Relaxed structures: P42/mnm IrO2(100) on Cc Ga2Se3(010)

6 cells of IrO2(100) on 2 of Ga2Se3(010), with [012] along [101]; the film is strained by +0.4% and −1.0% in the plane and +0.4% along its normal. The learned potential PET-MAD placed the film on the substrate, for up to three pairs of terminations. DFT then relaxed up to 6 Å on each side of the interface, with the rest of the substrate held and the rest of the film rigid, and the same atoms of each slab alone.

The interface (32 Ga, 36 Ir, 72 O and 48 Se atoms), relaxed in r2SCAN+rVV10:
188
Lattice="4.5158 6.3271 0 -8.7997 6.3271 0 0 0 50.4" pbc="T T F"
Se -4.457 5.337 7.253
Se 2.2 5.337 7.253
Se 0.116 2.292 7.405
Se -2.026 8.619 7.405
Ga -2.509 6.401 7.86
Ga 4.149 6.401 7.86
Se -5.508 8.562 9.238
Se 1.149 8.563 9.238
Ga -1.055 2.98 9.341
Ga -5.377 6.078 9.321
Ga 1.281 6.078 9.321
Ga -3.197 9.307 9.341
Se -1.085 5.409 9.526
Se -3.227 11.736 9.526
Ga -4.388 3.164 11.264
Se -4.313 5.493 11.337
Se 2.345 5.493 11.337
Ga -6.529 9.491 11.264
Se 0.042 2.112 11.354
Se -2.1 8.439 11.354
Se -7.608 5.497 13.218
Se -0.95 5.497 13.218
Se -5.435 8.437 13.198
Se 1.223 8.437 13.198
Ga -1.078 3.166 13.262
Ga -3.22 9.493 13.262
Se -4.448 5.426 15.08
Se 2.21 5.426 15.08
Ga -2.104 6.135 15.155
Ga -6.504 9.298 15.227
Ga 0.154 9.298 15.227
Ga -4.246 12.462 15.155
Se -0.048 2.263 15.302
Se -2.19 8.59 15.302
Ga -5.478 6.329 17.12
Ga 1.18 6.329 17.12
Se -3.208 2.333 17.164
Se -1.035 5.274 17.184
Se -5.35 8.66 17.164
Se -3.177 11.601 17.184
Se -4.364 5.274 19.03
Se 2.294 5.274 19.03
Se 0.121 2.333 19.05
Ga -2.149 6.329 19.095
Ga 4.509 6.329 19.095
Se -2.021 8.66 19.05
Se -5.519 8.59 20.913
Se 1.139 8.59 20.913
Ga -1.033 2.971 20.988
Ga -3.175 9.298 20.988
Se -1.119 5.426 21.135
Ga -5.433 6.135 21.06
Ga 1.225 6.135 21.06
Se -3.261 11.754 21.135
Se 0.036 2.11 23.017
Ga 2.251 3.166 22.953
Se -4.279 5.497 22.997
Se 2.379 5.497 22.997
Se -2.106 8.437 23.017
Ga 0.109 9.493 22.953
Ga -1.077 3.282 24.846
Se 1.265 8.401 24.836
Se -7.502 5.415 24.924
Se -1.095 5.597 24.894
Se -5.486 8.469 24.924
Ga -3.247 9.413 24.97
Se -4.518 5.441 26.511
Ga 4.422 6.211 26.621
Se 2.181 5.406 26.74
Ga 0.08 9.399 26.71
Se -0.082 2.277 26.828
Ga -2.125 5.976 27.014
Se -2.153 8.53 27.02
Ga -6.519 9.281 27.078
Ga -5.906 5.764 28.504
Se -5.014 7.954 28.547
Se -0.607 4.836 28.576
Se -3.17 2.857 28.697
Ga 0.977 6.724 28.674
Se -8.206 5.945 28.936
O -5.705 4.62 29.93
O -4.167 9.95 30.036
O -1.355 1.499 30.12
O 1.527 2.711 30.099
O -2.859 5.79 30.096
O 0.05 7.05 30.321
Ir 0.423 1.232 30.81
Ir -3.934 4.303 30.773
Ir -5.457 8.685 30.806
Ir -1.06 5.491 30.857
Ir -2.488 9.708 30.927
Ir 1.979 6.538 30.986
O -2.177 4.019 31.62
O 3.759 6.106 31.639
O -6.582 7.223 31.601
O 0.757 5.138 31.686
O -3.665 8.311 31.687
O -0.687 9.334 31.658
O -0.008 2.481 32.326
O -4.413 5.638 32.255
O -2.872 10.942 32.321
O -1.469 6.695 32.395
O 1.497 7.783 32.379
O -5.854 9.866 32.37
Ir -1.804 2.844 33.108
Ir 1.159 3.885 33.113
Ir -6.191 6.001 33.074
Ir -3.253 7.05 33.103
Ir -0.297 8.123 33.122
Ir -4.665 11.251 33.139
O -3.593 3.157 33.944
O -7.974 6.304 33.945
O -5.026 7.352 33.94
O -0.616 4.197 33.95
O 2.356 5.254 33.959
O -2.071 8.421 33.963
O -1.391 1.563 34.526
O 1.581 2.609 34.532
O -5.792 4.723 34.515
O -2.827 5.774 34.523
O 0.148 6.84 34.541
O -4.25 9.988 34.556
Ir 0.384 1.258 35.363
Ir -4.021 4.428 35.365
Ir -1.049 5.481 35.367
Ir 1.926 6.537 35.369
Ir -5.449 8.636 35.369
Ir -2.477 9.698 35.373
O -2.25 4.138 36.222
O 0.722 5.193 36.222
O 3.693 6.247 36.222
O -6.65 7.302 36.222
O -3.678 8.356 36.222
O -0.706 9.411 36.222
O -0.053 2.557 36.757
O -4.452 5.721 36.757
O -1.48 6.775 36.757
O 1.491 7.83 36.757
O -5.88 9.939 36.757
O -2.908 10.993 36.757
Ir -1.82 2.838 37.613
Ir 1.152 3.892 37.613
Ir -6.22 6.001 37.613
Ir -3.248 7.056 37.613
Ir -0.276 8.11 37.613
Ir -4.676 11.274 37.613
O -3.588 3.123 38.477
O -0.616 4.177 38.477
O 2.356 5.232 38.477
O -7.988 6.286 38.477
O -5.016 7.341 38.477
O -2.044 8.395 38.477
O -1.391 1.541 39.01
O 1.581 2.595 39.01
O -5.79 4.704 39.01
O -2.818 5.759 39.01
O 0.153 6.813 39.01
O -4.246 9.977 39.01
Ir 0.381 1.246 39.878
Ir -4.019 4.41 39.878
Ir -1.047 5.464 39.878
Ir 1.924 6.519 39.878
Ir -5.447 8.628 39.878
Ir -2.475 9.682 39.878
O -2.24 4.097 40.716
O 0.732 5.151 40.716
O 3.704 6.206 40.716
O -6.64 7.261 40.716
O -3.668 8.315 40.716
O -0.696 9.37 40.716
O -0.045 2.521 41.283
O -4.445 5.685 41.283
O -1.473 6.739 41.283
O 1.499 7.794 41.283
O -5.873 9.903 41.283
O -2.901 10.957 41.283
Ir -1.839 2.868 42.131
Ir 1.133 3.923 42.131
Ir -6.238 6.032 42.131
Ir -3.266 7.086 42.131
Ir -0.295 8.141 42.131
Ir -4.694 11.305 42.131
O -3.502 2.845 43.136
O -0.53 3.9 43.136
O 2.442 4.955 43.136
O -7.902 6.009 43.136
O -4.93 7.064 43.136
O -1.958 8.118 43.136

The strained slab of P42/mnm IrO2(100) alone (36 Ir and 72 O atoms), relaxed in r2SCAN+rVV10:
108
Lattice="4.5158 6.3271 0 -8.7997 6.3271 0 0 0 26.88" pbc="T T F"
O -1.36 1.396 6.891
O 1.612 2.451 6.891
O -5.76 4.56 6.891
O -2.788 5.614 6.891
O 0.184 6.669 6.891
O -4.215 9.833 6.891
Ir 0.351 1.278 7.811
Ir -4.049 4.441 7.811
Ir -1.077 5.496 7.812
Ir 1.895 6.55 7.812
Ir -5.477 8.659 7.811
Ir -2.505 9.714 7.811
O -2.248 4.078 8.624
O 0.724 5.132 8.623
O 3.696 6.187 8.624
O -6.648 7.241 8.623
O -3.676 8.296 8.624
O -0.704 9.35 8.624
O -0.039 2.489 9.258
O -4.439 5.652 9.258
O -1.467 6.707 9.258
O 1.505 7.761 9.258
O -5.867 9.87 9.258
O -2.895 10.925 9.258
Ir -1.83 2.834 10.057
Ir 1.142 3.888 10.057
Ir -6.23 5.997 10.057
Ir -3.258 7.052 10.057
Ir -0.286 8.106 10.057
Ir -4.686 11.27 10.057
O -3.602 3.131 10.908
O -0.63 4.186 10.908
O 2.342 5.24 10.908
O -8.001 6.295 10.908
O -5.03 7.349 10.908
O -2.058 8.404 10.908
O -1.398 1.542 11.47
O 1.574 2.597 11.47
O -5.798 4.706 11.47
O -2.826 5.76 11.47
O 0.146 6.815 11.47
O -4.254 9.978 11.47
Ir 0.372 1.253 12.318
Ir -4.027 4.417 12.318
Ir -1.055 5.471 12.318
Ir 1.916 6.526 12.318
Ir -5.455 8.635 12.318
Ir -2.483 9.689 12.318
O -2.257 4.131 13.173
O 0.714 5.186 13.173
O 3.686 6.24 13.173
O -6.657 7.295 13.173
O -3.686 8.349 13.173
O -0.714 9.404 13.173
O -0.06 2.55 13.708
O -4.46 5.713 13.708
O -1.488 6.768 13.708
O 1.484 7.822 13.708
O -5.887 9.931 13.708
O -2.916 10.986 13.708
Ir -1.827 2.83 14.563
Ir 1.145 3.885 14.563
Ir -6.227 5.994 14.563
Ir -3.255 7.049 14.563
Ir -0.283 8.103 14.563
Ir -4.683 11.267 14.563
O -3.595 3.115 15.428
O -0.623 4.17 15.428
O 2.349 5.224 15.428
O -7.995 6.279 15.428
O -5.023 7.333 15.428
O -2.051 8.388 15.428
O -1.398 1.534 15.961
O 1.574 2.588 15.961
O -5.797 4.697 15.961
O -2.826 5.752 15.961
O 0.146 6.806 15.961
O -4.253 9.97 15.961
Ir 0.373 1.239 16.829
Ir -4.026 4.402 16.829
Ir -1.055 5.457 16.829
Ir 1.917 6.511 16.829
Ir -5.454 8.62 16.829
Ir -2.482 9.675 16.829
O -2.247 4.09 17.667
O 0.725 5.144 17.667
O 3.697 6.199 17.667
O -6.647 7.253 17.667
O -3.675 8.308 17.667
O -0.703 9.362 17.667
O -0.052 2.514 18.233
O -4.452 5.677 18.233
O -1.48 6.732 18.233
O 1.492 7.786 18.233
O -5.88 9.895 18.233
O -2.908 10.95 18.233
Ir -1.846 2.861 19.082
Ir 1.126 3.916 19.082
Ir -6.245 6.025 19.082
Ir -3.273 7.079 19.082
Ir -0.302 8.134 19.082
Ir -4.702 11.297 19.082
O -3.509 2.838 20.087
O -0.537 3.893 20.087
O 2.435 4.947 20.087
O -7.909 6.002 20.087
O -4.937 7.056 20.087
O -1.965 8.111 20.087
